Relaxed structures: P4/nmm LaOF(100) on F-43m SiGe(110)

1 cell of LaOF(100) on 1 of SiGe(110), with [010] along [1-10]; the film is strained by −3.6% and −4.6% in the plane and +4.0% along its normal. The learned potential PET-MAD placed the film on the substrate, for up to three pairs of terminations. DFT then relaxed up to 6 Å on each side of the interface, with the rest of the substrate held and the rest of the film rigid, and the same atoms of each slab alone.

The interface (9 F, 12 Ge, 2 H, 9 La, 9 O and 12 Si atoms), relaxed in r2SCAN+rVV10:
53
Lattice="3.9106 0 0 0 5.5305 0 0 0 56" pbc="T T F"
H 0.014 0.519 7.133
H 1.962 3.64 7.103
Si 0.007 1.399 8.341
Ge 1.963 2.748 8.356
Ge 0.007 0.002 10.276
Si 1.961 4.153 10.275
Si 0.003 1.384 12.228
Ge 1.959 2.767 12.23
Ge 0 0 14.184
Si 1.955 4.148 14.184
Si 0 1.383 16.139
Ge 1.955 2.765 16.139
Ge 0 0 18.095
Si 1.955 4.148 18.095
Si 0 1.383 20.05
Ge 1.955 2.765 20.05
Ge 0 0 22.005
Si 1.955 4.148 22.005
Si 0 1.383 23.961
Ge 1.955 2.765 23.961
Si 1.954 4.133 25.946
Ge 3.91 5.518 25.897
Si 3.909 1.37 27.838
Ge 1.954 2.748 27.925
Ge 3.91 0.089 29.827
Si 1.954 4.314 29.778
O 1.954 3.655 31.368
La 3.91 2.388 31.795
F 1.954 1.254 32.613
O 3.91 3.497 33.867
La 1.954 4.811 33.984
F 3.91 0.727 34.255
La 3.909 2.379 36.093
O 1.954 3.668 36.06
F 1.954 0.827 36.162
F 3.909 0.862 38.211
O 0 3.558 38.21
La 1.953 4.811 38.209
F 1.955 0.829 40.321
La 3.909 2.409 40.323
O 1.953 3.663 40.322
F 3.909 0.862 42.434
O 0 3.558 42.432
La 1.953 4.811 42.432
F 1.955 0.823 44.547
La 3.908 2.401 44.527
O 1.953 3.663 44.549
F 3.91 0.851 46.642
O 3.909 3.519 46.669
La 1.953 4.802 46.706
F 1.956 0.826 48.652
La 3.909 2.383 48.674
O 1.952 3.565 48.758

The strained slab of P4/nmm LaOF(100) alone (9 F, 9 La and 9 O atoms), relaxed in r2SCAN+rVV10:
27
Lattice="3.9106 0 0 0 5.5305 0 0 0 30.24" pbc="T T F"
F 1.953 0.788 6.75
O 1.953 3.516 6.704
La 3.908 2.345 6.807
La 1.953 4.773 8.724
F 3.908 0.815 8.806
O 3.908 3.487 8.781
F 1.953 0.792 10.894
La 3.908 2.362 10.918
O 1.953 3.631 10.893
F 3.908 0.836 13.009
O 3.909 3.533 13.008
La 1.952 4.786 13.007
F 1.954 0.804 15.12
La 3.908 2.384 15.121
O 1.952 3.638 15.12
F 3.908 0.836 17.232
O 3.909 3.533 17.23
La 1.952 4.786 17.23
F 1.954 0.798 19.345
La 3.907 2.376 19.325
O 1.952 3.638 19.347
F 3.909 0.826 21.44
O 3.908 3.494 21.467
La 1.952 4.777 21.504
F 1.954 0.801 23.45
La 3.908 2.358 23.472
O 1.951 3.539 23.556
